Relaxed surfaces of NaRuO3 (Pn-3)

Miller indices refer to the conventional cell with roughly a = 9.3 Å. A slab's termination, or an adsorbate's site, needn't be the most stable one. Unless it was free, the lattice is the bulk crystal's, which may come from another functional.

A (110) slab (24 Na, 72 O and 24 Ru atoms, net moment 0.1 μB), relaxed in r2SCAN with the first 52 atoms held:
120
Lattice="9.1668 0 0 0.0761 12.9905 0 0 0 27.772" pbc="T T F"
O 5.635 0.006 11.814
Na 0.862 2.112 11.801
Na 4.602 3.248 11.817
Na 8.343 4.383 11.832
O 1.099 6.504 11.815
O 3.57 6.489 11.819
Na 8.409 8.598 11.817
Na 4.64 9.743 11.817
Na 0.871 10.887 11.817
O 8.182 12.982 11.818
O 6.892 2.487 12.108
O 2.331 8.984 12.107
Ru 2.323 5.448 12.884
Ru 6.942 11.942 12.882
O 0.769 4.637 13.647
O 3.867 4.639 13.668
O 8.49 11.124 13.657
O 5.386 11.156 13.672
Na 3.772 0.042 13.894
O 8.862 2.16 13.94
Na 5.412 6.469 13.878
O 0.38 8.654 13.947
O 4.926 2.149 13.96
Ru 6.905 2.188 13.996
O 4.318 8.634 13.967
Ru 2.358 8.682 13.998
O 2.312 2.371 14.174
O 6.897 4.122 14.171
O 6.935 8.874 14.179
O 2.349 10.61 14.177
O 6.862 0.301 14.305
O 2.351 6.793 14.307
Ru 0.816 3.257 15.038
Ru 5.437 9.755 15.038
Na 0 0 15.051
Ru 3.806 3.236 15.063
Na 0.038 6.495 15.051
Ru 8.427 9.734 15.063
O 6.891 6.198 15.795
O 2.38 12.689 15.797
O 6.894 2.381 15.925
O 2.308 4.116 15.923
O 2.346 8.869 15.93
O 6.931 10.62 15.928
Ru 6.885 4.308 16.104
O 4.925 4.356 16.135
Ru 2.338 10.802 16.105
O 4.317 10.842 16.141
O 8.863 4.336 16.154
Na 3.831 6.522 16.223
O 0.381 10.83 16.162
Na 5.471 12.949 16.208
Na 6.01 0.185 7.23
O 6.915 7.179 7.358
O 2.349 9.708 7.41
O 4.277 2.007 7.478
O 0.434 2.122 7.482
O 6.935 10.874 7.546
O 5.018 8.986 7.565
O 8.871 8.953 7.62
O 6.905 2.307 7.654
O 2.36 3.981 7.674
Ru 2.369 1.994 7.753
Ru 6.962 8.893 7.8
O 2.28 0.197 7.854
Na 0.041 6.66 8.435
Na 0.019 0.062 8.599
Ru 5.393 3.149 8.553
Ru 8.397 3.131 8.553
Na 4.764 6.639 8.607
Ru 0.992 9.818 8.727
Ru 3.74 9.799 8.703
O 6.896 4.179 9.174
O 2.321 6.259 9.319
O 0.324 4.437 9.407
O 4.298 4.41 9.419
O 6.947 12.756 9.36
Ru 2.292 4.39 9.509
Ru 6.92 10.825 9.49
O 4.981 10.948 9.538
O 8.913 10.953 9.53
O 2.315 2.342 9.564
O 6.933 8.822 9.637
Na 3.869 0.02 9.738
O 2.366 10.804 9.7
O 3.862 8.427 9.925
O 5.34 1.933 9.958
O 8.433 1.937 9.997
O 0.772 8.452 9.966
Ru 6.888 1.034 10.787
Ru 2.348 7.53 10.795
O 2.299 4.072 11.426
O 6.973 10.582 11.465
O 3.901 1.784 16.404
O 0.789 1.875 16.391
O 8.456 8.355 16.427
O 5.352 8.324 16.451
Ru 2.358 1.105 17.345
Ru 6.889 7.622 17.321
Na 1.265 4.494 17.903
Na 8.026 10.933 17.964
Na 4.568 3.157 18.148
O 6.82 3.943 18.094
Na 0.746 8.819 18.091
Na 4.727 9.853 18.1
O 2.475 10.451 18.059
O 0.867 0.102 18.375
Na 8.825 2.227 18.361
O 8.422 6.585 18.355
O 3.42 12.942 18.422
O 2.317 2.544 18.46
O 5.924 6.476 18.479
O 6.867 9.016 18.581
Ru 7.512 5.249 19.237
Ru 1.879 11.758 19.292
O 8.96 4.267 19.58
O 0.416 10.764 19.586
Na 6.379 7.776 20.372
O 6.839 5.595 20.794
O 2.715 11.904 20.761

A (110) slab (24 Na, 72 O and 24 Ru atoms, net moment 0.4 μB), relaxed in r2SCAN with the first 52 atoms held:
120
Lattice="9.1668 0 0 0.0761 12.9905 0 0 0 27.772" pbc="T T F"
O 5.635 0.006 11.814
Na 0.862 2.112 11.801
Na 4.602 3.248 11.817
Na 8.343 4.383 11.832
O 1.099 6.504 11.815
O 3.57 6.489 11.819
Na 8.409 8.598 11.817
Na 4.64 9.743 11.817
Na 0.871 10.887 11.817
O 8.182 12.982 11.818
O 6.892 2.487 12.108
O 2.331 8.984 12.107
Ru 2.323 5.448 12.884
Ru 6.942 11.942 12.882
O 0.769 4.637 13.647
O 3.867 4.639 13.668
O 8.49 11.124 13.657
O 5.386 11.156 13.672
Na 3.772 0.042 13.894
O 8.862 2.16 13.94
Na 5.412 6.469 13.878
O 0.38 8.654 13.947
O 4.926 2.149 13.96
Ru 6.905 2.188 13.996
O 4.318 8.634 13.967
Ru 2.358 8.682 13.998
O 2.312 2.371 14.174
O 6.897 4.122 14.171
O 6.935 8.874 14.179
O 2.349 10.61 14.177
O 6.862 0.301 14.305
O 2.351 6.793 14.307
Ru 0.816 3.257 15.038
Ru 5.437 9.755 15.038
Na 0 0 15.051
Ru 3.806 3.236 15.063
Na 0.038 6.495 15.051
Ru 8.427 9.734 15.063
O 6.891 6.198 15.795
O 2.38 12.689 15.797
O 6.894 2.381 15.925
O 2.308 4.116 15.923
O 2.346 8.869 15.93
O 6.931 10.62 15.928
Ru 6.885 4.308 16.104
O 4.925 4.356 16.135
Ru 2.338 10.802 16.105
O 4.317 10.842 16.141
O 8.863 4.336 16.154
Na 3.831 6.522 16.223
O 0.381 10.83 16.162
Na 5.471 12.949 16.208
Na 6.013 0.181 7.23
O 6.922 7.188 7.359
O 2.355 9.721 7.418
O 4.275 2.008 7.48
O 0.434 2.122 7.484
O 6.936 10.871 7.544
O 5.02 8.985 7.573
O 8.877 8.958 7.624
O 6.904 2.309 7.655
O 2.359 3.982 7.677
Ru 2.368 1.993 7.757
Ru 6.967 8.901 7.806
O 2.279 0.197 7.857
Na 9.205 6.666 8.434
Na 0.014 0.061 8.599
Ru 8.396 3.133 8.554
Ru 5.392 3.151 8.555
Na 4.778 6.644 8.608
Ru 0.995 9.822 8.733
Ru 3.745 9.8 8.709
O 6.895 4.182 9.173
O 2.321 6.259 9.32
O 0.323 4.437 9.411
O 4.297 4.411 9.422
O 6.948 12.759 9.354
Ru 2.292 4.389 9.509
Ru 6.926 10.818 9.494
O 4.984 10.946 9.544
O 8.916 10.956 9.537
O 2.315 2.343 9.568
O 6.939 8.816 9.644
Na 3.874 0.015 9.74
O 2.371 10.804 9.71
O 3.865 8.423 9.929
O 5.34 1.934 9.959
O 8.432 1.94 9.999
O 0.775 8.451 9.971
Ru 6.888 1.03 10.781
Ru 2.348 7.53 10.794
O 2.298 4.071 11.43
O 6.973 10.581 11.475
O 3.901 1.785 16.408
O 0.797 1.866 16.394
O 8.451 8.357 16.432
O 5.351 8.32 16.45
Ru 6.886 7.617 17.322
Ru 2.359 1.114 17.35
Na 1.265 4.492 17.905
Na 8.013 10.91 17.963
Na 4.579 3.17 18.142
O 6.82 3.935 18.095
Na 0.749 8.808 18.088
Na 4.721 9.843 18.096
O 2.467 10.445 18.066
Na 8.752 2.242 18.3
O 0.862 0.11 18.382
O 8.422 6.581 18.355
O 3.418 12.93 18.392
O 2.333 2.545 18.462
O 5.921 6.465 18.478
O 6.855 9.008 18.588
Ru 7.512 5.244 19.236
Ru 1.861 11.756 19.284
O 8.959 4.256 19.574
O 0.402 10.763 19.588
Na 6.365 7.763 20.372
O 6.843 5.587 20.795
O 2.697 11.922 20.751

A (110) slab (24 Na, 72 O and 24 Ru atoms, net moment 1.7 μB), relaxed in r2SCAN with the first 52 atoms held:
120
Lattice="9.1668 0 0 0.0761 12.9905 0 0 0 27.55" pbc="T T F"
O 2.313 4.008 11.525
O 6.95 10.502 11.526
O 5.635 0.006 11.814
Na 0.862 2.112 11.801
Na 4.602 3.248 11.817
Na 8.343 4.383 11.832
O 1.099 6.504 11.815
O 3.57 6.489 11.819
Na 8.409 8.598 11.817
Na 4.64 9.743 11.817
Na 0.871 10.887 11.817
O 8.182 12.982 11.818
O 6.892 2.487 12.108
O 2.331 8.984 12.107
Ru 2.323 5.448 12.884
Ru 6.942 11.942 12.882
O 0.769 4.637 13.647
O 3.867 4.639 13.668
O 8.49 11.124 13.657
O 5.386 11.156 13.672
Na 3.772 0.042 13.894
O 8.862 2.16 13.94
Na 5.412 6.469 13.878
O 0.38 8.654 13.947
O 4.926 2.149 13.96
Ru 6.905 2.188 13.996
O 4.318 8.634 13.967
Ru 2.358 8.682 13.998
O 2.312 2.371 14.174
O 6.897 4.122 14.171
O 6.935 8.874 14.179
O 2.349 10.61 14.177
O 6.862 0.301 14.305
O 2.351 6.793 14.307
Ru 0.816 3.257 15.038
Ru 5.437 9.755 15.038
Na 0 0 15.051
Ru 3.806 3.236 15.063
Na 0.038 6.495 15.051
Ru 8.427 9.734 15.063
O 6.891 6.198 15.795
O 2.38 12.689 15.797
O 6.894 2.381 15.925
O 2.308 4.116 15.923
O 2.346 8.869 15.93
O 6.931 10.62 15.928
Ru 6.885 4.308 16.104
O 4.925 4.356 16.135
Ru 2.338 10.802 16.105
O 4.317 10.842 16.141
O 8.863 4.336 16.154
O 0.381 10.83 16.162
Na 5.965 0.371 7.302
Na 3.241 6.861 7.306
O 0.454 2.15 7.524
O 4.295 2.175 7.452
O 4.924 8.608 7.49
O 8.768 8.694 7.526
O 6.925 2.445 7.642
O 2.303 8.94 7.65
O 2.377 4.095 7.719
O 6.847 6.752 7.732
Ru 6.855 8.547 7.746
O 6.822 10.585 7.714
O 2.378 0.27 7.768
Ru 2.388 2.069 7.76
Ru 5.42 3.232 8.597
Ru 8.42 3.155 8.621
Ru 0.803 9.686 8.605
Ru 3.799 9.689 8.632
Na 0.123 0.043 8.679
Na 9.091 6.554 8.678
O 6.925 4.175 9.349
O 2.309 6.243 9.342
O 6.919 12.731 9.343
O 2.295 10.672 9.363
O 8.869 10.909 9.546
O 2.356 2.342 9.591
O 0.35 4.407 9.554
Ru 2.313 4.371 9.597
O 4.312 4.431 9.561
O 6.86 8.831 9.585
Ru 6.873 10.849 9.589
O 4.914 10.913 9.584
Na 3.913 0.02 9.714
Na 5.32 6.513 9.677
O 5.354 1.914 9.915
O 8.459 1.882 9.996
O 0.755 8.403 9.968
O 3.873 8.38 9.962
Ru 6.891 1.048 10.794
Ru 2.332 7.551 10.8
Na 3.847 6.556 16.167
Na 5.434 12.982 16.174
O 0.79 1.844 16.38
O 3.887 1.8 16.416
O 5.362 8.327 16.434
O 8.512 8.328 16.402
Ru 6.935 7.669 17.302
Ru 2.335 1.138 17.355
Na 1.275 4.594 17.898
Na 8.021 11.091 17.939
Na 4.565 3.193 18.147
O 6.779 3.935 18.097
O 2.419 10.459 18.073
Na 8.686 2.341 18.237
Na 4.694 9.76 18.167
O 3.396 12.945 18.344
O 0.84 0.127 18.355
O 2.305 2.572 18.44
O 5.976 6.404 18.367
O 8.378 6.666 18.43
Na 0.477 8.801 18.388
O 6.94 9.081 18.445
Ru 7.363 5.332 19.231
Ru 1.826 11.777 19.287
O 8.877 4.369 19.397
O 0.35 10.84 19.617
O 2.677 12 20.729
O 6.804 5.447 20.796

A (210) slab (36 Na, 108 O and 36 Ru atoms, net moment 6 μB), relaxed in r2SCAN with the first 78 atoms held:
180
Lattice="9.1668 0 0 0.1141 20.5313 0 0 0 28.5911" pbc="T T F"
Na 5.433 1.685 11.662
O 2.389 8.77 12.011
O 6.932 4.073 12.157
O 0.418 10.65 12.257
O 4.356 10.625 12.269
Ru 2.396 10.66 12.313
Ru 6.98 14.106 12.281
Na 0.976 17.446 12.251
O 0.791 3.421 12.489
O 3.895 3.395 12.464
O 6.973 10.786 12.545
Na 0.076 8.253 12.624
Na 4.717 18.519 12.624
O 2.427 19.332 12.586
O 2.346 5.72 12.702
O 7.006 17.705 12.661
O 5.424 13.111 12.783
O 8.528 13.085 12.759
Ru 6.923 5.846 12.934
Ru 2.338 2.4 12.966
O 4.963 5.882 12.978
O 8.901 5.856 12.991
Na 8.457 19.592 12.996
O 2.387 12.433 13.09
O 6.93 7.736 13.236
O 1.099 1.079 13.648
O 3.57 1.063 13.647
Ru 5.475 11.351 13.639
Na 3.886 14.822 13.585
Na 3.869 7.909 13.744
Ru 8.465 11.323 13.656
O 6.977 14.939 14.057
O 2.384 10.229 14.206
Na 8.409 3.066 14.309
O 5.04 16.801 14.312
O 8.976 16.818 14.296
Ru 2.437 20.271 14.33
Ru 7.019 16.826 14.358
O 5.414 9.579 14.52
O 8.512 9.574 14.542
O 6.95 4.964 14.633
O 2.426 16.944 14.585
O 2.331 3.34 14.707
Na 4.64 4.152 14.67
Na 0.114 14.418 14.67
O 6.969 11.891 14.755
O 0.883 19.261 14.798
O 3.981 19.256 14.819
Na 0.871 5.238 15.031
Ru 6.958 8.564 15.01
O 0.419 12.017 15.044
Ru 2.376 12.009 14.981
O 4.355 12.035 15.028
O 7.011 18.606 15.134
O 2.418 13.896 15.283
Na 5.412 0.395 15.595
O 5.711 7.241 15.693
O 8.182 7.225 15.692
Ru 0.93 17.512 15.684
Ru 3.92 17.485 15.701
Na 5.509 14.014 15.755
O 2.351 0.568 16.104
O 7.008 16.402 16.249
O 0.38 2.447 16.349
Na 0.938 9.243 16.344
O 4.318 2.422 16.362
Ru 2.358 2.458 16.406
Ru 6.942 5.904 16.374
O 6.935 2.583 16.638
O 3.971 15.724 16.557
O 0.867 15.75 16.581
Na 0.038 0.051 16.716
Na 4.678 10.316 16.716
O 2.389 11.13 16.679
O 6.968 9.503 16.754
O 2.422 18.049 16.794
O 5.386 4.909 16.876
O 8.49 4.883 16.851
O 2.313 11.287 7.384
O 6.736 13.289 7.604
Na 6.084 17.406 7.701
O 2.594 16.815 8.065
O 0.57 18.718 8.239
O 4.392 18.871 8.188
Ru 2.508 18.592 8.437
O 7.099 19.305 8.36
Na 0.396 16.367 8.671
O 5.084 0.936 8.788
Ru 2.281 10.633 8.918
Ru 7.567 13.996 8.906
O 2.435 20.479 9.027
O 0.167 13.949 9.077
O 7.139 15.832 9.106
O 3.508 9.256 9.322
Na 3.571 2.669 9.401
Ru 5.528 19.869 9.43
O 1.05 9.334 9.463
Ru 8.532 19.407 9.585
O 6.997 2.61 9.902
Na 4.003 16.435 9.886
O 4.995 4.417 10.216
O 5.68 17.848 10.235
O 8.833 4.492 10.261
Ru 2.331 7.998 10.303
O 2.481 18.29 10.285
Ru 6.926 4.338 10.353
O 2.349 4.568 10.528
Na 8.2 10.955 10.522
O 2.508 11.652 10.453
O 6.936 13.17 10.487
O 8.607 17.762 10.458
Na 0.05 2.134 10.608
O 3.795 6.901 10.606
O 7.063 20.215 10.581
O 0.881 6.912 10.664
Na 4.774 12.253 10.724
Ru 6.99 16.744 10.923
Ru 2.459 20.242 10.887
O 0.467 20.274 10.886
O 4.425 20.182 10.983
O 6.889 6.222 11.051
O 2.343 1.566 11.185
Na 0.986 13.291 11.232
Na 5.62 8.172 11.255
O 5.689 15.458 11.537
Ru 3.828 5.139 11.594
Ru 0.841 5.193 11.558
O 8.236 15.397 11.592
Na 8.107 11.431 16.864
Ru 6.979 18.207 16.997
O 5.028 18.23 17.098
O 8.945 18.18 17.085
O 2.369 4.193 17.238
Ru 2.421 14.815 17.215
Na 4.133 6.735 17.446
O 6.997 19.977 17.545
Ru 8.437 3.131 17.731
Ru 5.442 3.171 17.725
O 1.095 13.509 17.819
Na 3.951 20.356 17.812
O 3.535 13.383 17.927
Na 8.355 15.431 17.948
O 6.607 6.661 18.089
O 2.397 2.004 18.297
Ru 2.202 12.056 18.311
O 2.021 8.555 18.369
O 8.662 8.069 18.516
O 4.756 8.812 18.461
O 8.486 1.349 18.552
O 5.402 1.37 18.635
Na 0.392 6.058 18.559
O 0.533 11.151 18.558
Na 4.644 16.483 18.619
Ru 6.716 8.467 18.696
O 6.948 3.685 18.809
O 2.42 15.803 18.757
O 6.998 17.182 18.836
Na 1.191 17.694 18.763
O 0.419 3.781 19.167
Ru 2.431 3.831 19.185
O 4.41 3.848 19.197
Ru 6.96 0.498 19.311
Ru 0.309 9.484 19.348
O 2.521 5.585 19.425
O 7.656 10.039 19.411
O 3.354 10.986 19.45
Ru 3.216 9.133 19.626
Na 0.948 1.29 20.013
O 8.384 19.591 19.979
Na 4.884 6.17 20.148
O 5.934 19.586 20.086
O 6.516 7.79 20.33
Ru 7.169 18.216 20.38
Na 4.687 2.096 20.678
O 2.438 2.899 20.71
O 6.982 1.489 20.844
Na 7.989 3.499 20.768
O 1.332 9.284 20.751
O 3.776 8.195 20.94
O 7.258 17.488 21.889

A (210) slab (36 Na, 108 O and 36 Ru atoms, net moment 7.7 μB), relaxed in r2SCAN with the first 78 atoms held:
180
Lattice="9.1668 0 0 0.1141 20.5313 0 0 0 28.5911" pbc="T T F"
Na 5.433 1.685 11.662
O 2.389 8.77 12.011
O 6.932 4.073 12.157
O 0.418 10.65 12.257
O 4.356 10.625 12.269
Ru 2.396 10.66 12.313
Ru 6.98 14.106 12.281
Na 0.976 17.446 12.251
O 0.791 3.421 12.489
O 3.895 3.395 12.464
O 6.973 10.786 12.545
Na 0.076 8.253 12.624
Na 4.717 18.519 12.624
O 2.427 19.332 12.586
O 2.346 5.72 12.702
O 7.006 17.705 12.661
O 5.424 13.111 12.783
O 8.528 13.085 12.759
Ru 6.923 5.846 12.934
Ru 2.338 2.4 12.966
O 4.963 5.882 12.978
O 8.901 5.856 12.991
Na 8.457 19.592 12.996
O 2.387 12.433 13.09
O 6.93 7.736 13.236
O 1.099 1.079 13.648
O 3.57 1.063 13.647
Ru 5.475 11.351 13.639
Na 3.886 14.822 13.585
Na 3.869 7.909 13.744
Ru 8.465 11.323 13.656
O 6.977 14.939 14.057
O 2.384 10.229 14.206
Na 8.409 3.066 14.309
O 5.04 16.801 14.312
O 8.976 16.818 14.296
Ru 2.437 20.271 14.33
Ru 7.019 16.826 14.358
O 5.414 9.579 14.52
O 8.512 9.574 14.542
O 6.95 4.964 14.633
O 2.426 16.944 14.585
O 2.331 3.34 14.707
Na 4.64 4.152 14.67
Na 0.114 14.418 14.67
O 6.969 11.891 14.755
O 0.883 19.261 14.798
O 3.981 19.256 14.819
Na 0.871 5.238 15.031
Ru 6.958 8.564 15.01
O 0.419 12.017 15.044
Ru 2.376 12.009 14.981
O 4.355 12.035 15.028
O 7.011 18.606 15.134
O 2.418 13.896 15.283
Na 5.412 0.395 15.595
O 5.711 7.241 15.693
O 8.182 7.225 15.692
Ru 0.93 17.512 15.684
Ru 3.92 17.485 15.701
Na 5.509 14.014 15.755
O 2.351 0.568 16.104
O 7.008 16.402 16.249
O 0.38 2.447 16.349
Na 0.938 9.243 16.344
O 4.318 2.422 16.362
Ru 2.358 2.458 16.406
Ru 6.942 5.904 16.374
O 6.935 2.583 16.638
O 3.971 15.724 16.557
O 0.867 15.75 16.581
Na 0.038 0.051 16.716
Na 4.678 10.316 16.716
O 2.389 11.13 16.679
O 6.968 9.503 16.754
O 2.422 18.049 16.794
O 5.386 4.909 16.876
O 8.49 4.883 16.851
O 2.26 11.285 7.39
O 6.721 13.288 7.609
Na 6.086 17.408 7.705
O 2.595 16.814 8.068
O 0.572 18.718 8.239
O 4.393 18.871 8.19
Ru 2.51 18.591 8.438
O 7.1 19.307 8.36
Na 0.395 16.367 8.671
O 5.087 0.938 8.789
Ru 2.317 10.617 8.916
Ru 7.559 13.996 8.906
O 2.436 20.479 9.025
O 0.161 13.95 9.075
O 7.137 15.834 9.105
O 3.522 9.227 9.276
Na 3.57 2.662 9.399
O 1.059 9.327 9.434
Ru 5.53 19.87 9.432
Ru 8.533 19.408 9.584
O 6.999 2.61 9.9
Na 4.008 16.443 9.889
O 4.997 4.414 10.217
O 5.682 17.854 10.236
O 8.832 4.493 10.261
Ru 2.332 7.989 10.31
O 2.482 18.291 10.286
Ru 6.926 4.337 10.352
O 2.348 4.572 10.529
Na 8.216 10.956 10.513
O 2.443 11.605 10.471
O 6.934 13.164 10.487
O 8.607 17.762 10.46
Na 0.052 2.13 10.608
O 3.801 6.896 10.606
O 7.066 20.219 10.582
O 0.875 6.916 10.668
Na 4.766 12.267 10.739
Ru 6.993 16.746 10.923
Ru 2.46 20.242 10.887
O 0.469 20.275 10.886
O 4.426 20.184 10.984
O 6.89 6.221 11.052
O 2.344 1.568 11.183
Na 0.967 13.309 11.229
Na 5.628 8.167 11.252
O 5.689 15.456 11.533
Ru 3.829 5.138 11.595
Ru 0.841 5.191 11.558
O 8.238 15.393 11.591
Na 8.105 11.435 16.832
Ru 6.979 18.207 16.997
O 5.026 18.228 17.099
O 8.946 18.177 17.088
O 2.37 4.197 17.231
Ru 2.417 14.821 17.21
Na 4.109 6.702 17.464
O 6.998 19.977 17.547
Ru 8.439 3.128 17.732
Ru 5.442 3.167 17.726
O 1.086 13.506 17.816
Na 3.948 20.356 17.808
O 3.523 13.375 17.934
Na 8.348 15.45 17.945
O 6.596 6.663 18.098
O 2.397 2.006 18.297
Ru 2.192 12.059 18.304
O 2.009 8.558 18.369
Na 0.416 6.058 18.545
O 8.646 8.062 18.526
O 4.747 8.832 18.467
O 0.518 11.133 18.531
O 8.489 1.349 18.557
O 5.401 1.368 18.634
Na 4.643 16.494 18.618
Ru 6.69 8.457 18.699
O 6.949 3.684 18.808
O 2.419 15.8 18.756
O 6.995 17.182 18.839
Na 1.193 17.702 18.765
O 0.421 3.785 19.162
Ru 2.432 3.832 19.182
O 4.412 3.846 19.196
Ru 6.96 0.497 19.313
Ru 0.29 9.483 19.346
O 2.533 5.594 19.421
O 7.644 10.01 19.448
O 3.326 10.987 19.461
Ru 3.2 9.135 19.63
Na 0.958 1.296 20.013
O 8.382 19.591 19.982
O 5.933 19.586 20.089
Na 4.847 6.134 20.173
O 6.469 7.781 20.33
Ru 7.168 18.215 20.383
Na 4.679 2.092 20.678
O 2.439 2.91 20.72
O 1.314 9.279 20.749
O 6.977 1.489 20.844
Na 7.994 3.493 20.765
O 3.764 8.197 20.939
O 7.258 17.485 21.891
